Relaxed surfaces of N6Zr6O (R3m)

Miller indices refer to the conventional cell with roughly a = 3.3 Å, c = 49.7 Å. A slab's termination, or an adsorbate's site, needn't be the most stable one. Unless it was free, the lattice is the bulk crystal's, which may come from another functional.

A (0001) slab (6 N, 1 O and 6 Zr atoms), relaxed in r2SCAN with the first 5 atoms held:
13
Lattice="3.3009 0 0 -1.6504 2.8587 0 0 0 29.975" pbc="T T F"
N 0 1.906 12.569
Zr 1.65 0.953 13.706
N 0 0 15.109
Zr 0 1.906 16.455
N 1.65 0.953 17.623
N 0 0 7.487
Zr 1.65 0.953 8.203
N 0 1.906 9.875
Zr 0 0 11.098
Zr 0 0 19.049
N 1.65 0.953 20.488
Zr 0 1.906 21.735
O 0 0 22.671

A (10-11) slab (24 N, 4 O and 24 Zr atoms), relaxed in r2SCAN with the first 24 atoms held:
52
Lattice="3.3009 0 0 -1.6504 16.6848 0 0 0 28.8216" pbc="T T F"
N 0 2.629 11.888
Zr 1.65 15.402 12.111
Zr 1.65 10.021 12.419
O 1.65 7.527 12.562
Zr 1.65 4.069 12.76
N 1.65 0.173 12.983
Zr 0 12.916 13.208
N 0 9.261 13.417
Zr 0 6.921 13.551
Zr 0 1.571 13.857
N 1.65 14.376 14.079
N 1.65 11.626 14.236
N 1.65 5.603 14.581
N 1.65 2.792 14.742
Zr 0 15.566 14.965
Zr 0 10.184 15.273
O 0 7.69 15.416
Zr 0 4.233 15.614
N 0 0.336 15.837
Zr 1.65 13.08 16.062
N 1.65 9.424 16.271
Zr 1.65 7.084 16.405
Zr 1.65 1.734 16.711
N 0 14.539 16.933
Zr 0 12.726 7.814
N 1.65 14.125 8.419
N 1.65 11.34 8.568
Zr 0 15.331 9.399
O 0 6.727 9.478
Zr 0 10.104 9.622
N 0 0.042 10.205
N 1.65 9.025 10.4
Zr 1.65 12.791 10.396
Zr 1.65 6.797 10.592
Zr 1.65 1.312 11.162
N 0 14.208 11.217
N 0 11.387 11.34
N 0 5.419 11.952
N 0 11.725 16.944
N 0 5.801 17.408
N 0 2.997 17.588
Zr 1.65 15.875 17.668
Zr 1.65 10.213 18.167
O 1.65 7.925 18.283
Zr 1.65 4.506 18.387
N 1.65 0.485 18.633
Zr 0 1.95 19.417
Zr 0 7.512 19.431
N 0 9.604 19.356
N 1.65 6.094 20.307
N 1.65 3.219 20.377
Zr 0 4.639 20.951

A (01-12) slab (24 N, 4 O and 24 Zr atoms), relaxed in r2SCAN with the first 25 atoms held:
52
Lattice="3.3009 0 0 0 16.7662 0 0 0 28.9863" pbc="T T F"
N 0 1.641 11.861
Zr 1.65 11.879 12.074
N 0 4.439 12.181
N 1.65 15.801 12.522
N 0 10.432 12.867
Zr 1.65 2.912 12.966
N 0 13.169 13.18
O 1.65 6.353 13.36
Zr 0 0.263 13.622
Zr 1.65 8.835 13.644
Zr 0 5.587 14.231
Zr 1.65 14.19 14.256
N 0 7.916 14.498
N 1.65 1.316 14.702
Zr 0 11.554 14.914
N 1.65 4.114 15.022
N 0 15.476 15.362
N 1.65 10.107 15.707
Zr 0 2.587 15.806
N 1.65 12.844 16.02
O 0 6.028 16.2
Zr 0 8.51 16.484
Zr 1.65 16.705 16.462
Zr 1.65 5.262 17.071
Zr 0 13.865 17.096
N 0 13.732 7.97
Zr 1.65 14.772 8.689
Zr 0 12.203 9.42
N 0 16.134 9.808
N 1.65 10.727 10.008
O 0 6.302 10.164
N 1.65 13.468 10.367
Zr 1.65 0.486 10.922
Zr 0 9.357 10.911
Zr 1.65 5.97 11.269
Zr 0 14.557 11.47
N 1.65 8.234 11.552
N 1.65 7.589 17.395
N 0 1.026 17.536
Zr 1.65 11.021 17.689
N 0 3.846 17.875
N 1.65 15.198 18.118
N 0 9.839 18.418
Zr 1.65 2.358 18.588
O 1.65 5.746 19.074
Zr 0 16.43 19.16
Zr 1.65 7.921 19.435
Zr 0 5.033 20.087
N 1.65 0.736 20.313
N 0 7.166 20.448
N 1.65 3.567 20.723
Zr 0 2.01 21.143

A (01-15) slab (24 N, 4 O and 24 Zr atoms), relaxed in r2SCAN with the first 24 atoms held:
52
Lattice="3.3009 0 0 1.6504 17.3255 0 0 0 28.2999" pbc="T T F"
Zr 3.301 9.609 11.694
O 3.301 3.947 12.057
N 1.65 8.052 12.239
N 1.65 16.084 12.555
Zr 3.301 6.349 12.743
Zr 1.65 3.049 12.791
N 3.301 13.404 12.779
N 1.65 10.7 12.997
N 3.301 1.465 13.329
N 1.65 5.302 13.435
Zr 3.301 17.157 13.853
Zr 1.65 14.436 14.066
Zr 3.301 11.531 14.226
Zr 1.65 8.823 14.442
O 1.65 3.161 14.805
N 3.301 7.266 14.988
N 3.301 15.298 15.303
Zr 3.301 2.262 15.539
Zr 1.65 5.562 15.492
N 1.65 12.618 15.528
N 3.301 9.914 15.745
N 1.65 0.679 16.077
N 3.301 4.516 16.184
Zr 1.65 16.37 16.601
N 1.65 12.07 7.944
Zr 3.301 12.998 8.815
O 1.65 4.222 8.875
Zr 1.65 10.354 9.127
N 3.301 8.801 9.463
Zr 3.301 3.962 9.944
Zr 1.65 7.372 10.149
N 1.65 14.11 10.117
N 3.301 11.453 10.278
N 3.301 6.071 10.528
N 1.65 2.107 10.764
Zr 3.301 0.735 11.245
Zr 3.301 15.219 11.26
Zr 1.65 12.394 11.554
Zr 3.301 13.648 16.766
Zr 1.65 10.813 17.039
Zr 3.301 7.861 17.082
O 3.301 2.392 17.576
N 1.65 6.563 17.596
N 1.65 14.586 18.042
N 3.301 11.893 18.182
Zr 3.301 4.486 18.273
Zr 1.65 1.505 18.458
N 1.65 17.311 18.915
N 1.65 3.581 19.142
Zr 3.301 15.686 19.183
Zr 1.65 13.041 19.494
N 3.301 13.966 20.37

A (10-17) slab (24 N, 4 O and 24 Zr atoms), relaxed in r2SCAN with the first 20 atoms held:
52
Lattice="3.3009 0 0 -1.6504 17.9434 0 0 0 25.3507" pbc="T T F"
Zr 1.65 10.982 10.977
N 1.65 0.352 11.128
O 0 2.596 11.256
N 0 12.639 11.34
N 1.65 4.513 11.515
N 0 7.015 11.539
Zr 1.65 14.243 11.724
N 0 15.682 12.175
Zr 1.65 2.336 12.386
Zr 1.65 17.325 12.543
Zr 0 8.974 12.808
Zr 1.65 5.978 12.981
N 1.65 10.635 13.169
Zr 0 12.045 13.631
N 0 1.415 13.782
O 1.65 3.659 13.909
N 1.65 13.701 13.994
N 0 5.575 14.169
N 1.65 8.078 14.193
Zr 0 15.305 14.378
Zr 0 6.977 7.731
Zr 1.65 3.81 7.754
N 1.65 8.529 7.839
O 1.65 1.683 8.257
Zr 0 9.963 8.436
N 1.65 11.589 8.731
N 0 3.57 8.817
N 1.65 5.935 8.882
N 1.65 17.245 8.964
Zr 0 13.086 9.25
Zr 0 1.29 9.477
N 1.65 14.512 9.564
Zr 0 16.392 9.835
Zr 1.65 7.906 10.204
Zr 0 4.944 10.38
N 0 9.546 10.52
N 1.65 16.788 14.819
Zr 0 3.526 15.043
Zr 1.65 0.502 15.134
Zr 1.65 9.843 15.553
Zr 0 6.954 15.813
N 0 11.776 15.795
Zr 1.65 13.216 16.092
N 1.65 2.515 16.389
N 0 8.961 16.416
N 0 14.731 16.62
N 1.65 5.962 16.781
Zr 1.65 16.345 16.896
N 0 17.844 17.454
Zr 0 1.433 17.615
Zr 1.65 4.212 17.767
O 0 3.311 18.755

A (11-20) slab (42 N, 7 O and 42 Zr atoms), relaxed in r2SCAN:
91
Lattice="5.7173 0 0 1.9058 16.6575 0 0 0 24.9027" pbc="T T F"
O 0.833 5.141 6.25
N 1.465 8.662 7.11
Zr 1.846 6.542 7.291
Zr 5.319 4.199 7.526
Zr 5.595 10.043 7.457
N 3.657 2.644 7.723
N 3.71 5.484 7.68
N 3.788 11.229 7.678
Zr 2.367 12.717 7.684
N 5.717 0.053 7.768
Zr 1.899 1.383 7.786
N 3.956 14.127 7.771
Zr 5.786 15.369 7.775
Zr 2.673 9.599 8.721
N 6.664 11.219 8.823
N 4.746 8.941 8.864
N 0.795 5.526 9.018
O 2.7 7.454 9.004
Zr 4.749 1.444 9.115
N 0.883 2.712 9.067
Zr 4.646 6.803 9.129
N 6.769 14.084 9.139
N 2.902 0.045 9.217
Zr 2.759 4.05 9.231
Zr 4.858 12.659 9.205
Zr 2.919 15.383 9.174
N 1.939 9.185 10.661
Zr 1.897 1.384 10.83
N 3.758 2.672 10.846
Zr 5.63 4.063 10.804
N 3.734 5.553 10.774
Zr 1.846 6.916 10.763
O 5.655 7.561 10.765
Zr 5.665 9.834 10.754
Zr 2.086 12.726 10.833
Zr 5.777 15.378 10.839
N 0.02 0.085 10.885
N 3.983 11.394 10.866
N 3.893 14.146 10.857
N 2.888 0.091 12.451
Zr 4.753 1.488 12.451
N 0.918 2.688 12.451
Zr 2.723 4.093 12.451
N 0.882 5.539 12.451
Zr 4.713 6.804 12.451
O 2.766 7.582 12.451
N 4.773 9.099 12.451
Zr 2.838 9.918 12.451
N 6.752 11.319 12.451
Zr 4.939 12.696 12.451
N 6.77 14.126 12.451
Zr 2.915 15.33 12.451
N 0.02 0.085 14.017
N 3.983 11.394 14.037
N 3.893 14.146 14.046
Zr 1.897 1.384 14.072
N 3.758 2.672 14.057
Zr 5.63 4.063 14.099
N 3.734 5.553 14.129
Zr 1.846 6.916 14.14
O 5.655 7.561 14.138
Zr 5.665 9.834 14.149
Zr 2.086 12.726 14.069
Zr 5.777 15.378 14.063
N 1.939 9.185 14.242
N 2.902 0.045 15.685
Zr 2.759 4.05 15.672
Zr 4.858 12.659 15.697
Zr 2.919 15.383 15.728
Zr 4.749 1.444 15.788
N 0.883 2.712 15.835
Zr 4.646 6.803 15.774
N 6.769 14.084 15.764
N 0.795 5.526 15.885
O 2.7 7.454 15.898
N 4.746 8.941 16.038
N 6.664 11.219 16.08
Zr 2.673 9.599 16.182
N 5.717 0.053 17.135
Zr 1.899 1.383 17.116
N 3.956 14.127 17.132
Zr 5.786 15.369 17.128
N 3.657 2.644 17.179
N 3.71 5.484 17.222
N 3.788 11.229 17.225
Zr 2.367 12.717 17.219
Zr 5.319 4.199 17.377
Zr 5.595 10.043 17.446
Zr 1.846 6.542 17.611
N 1.465 8.662 17.793
O 0.833 5.141 18.653
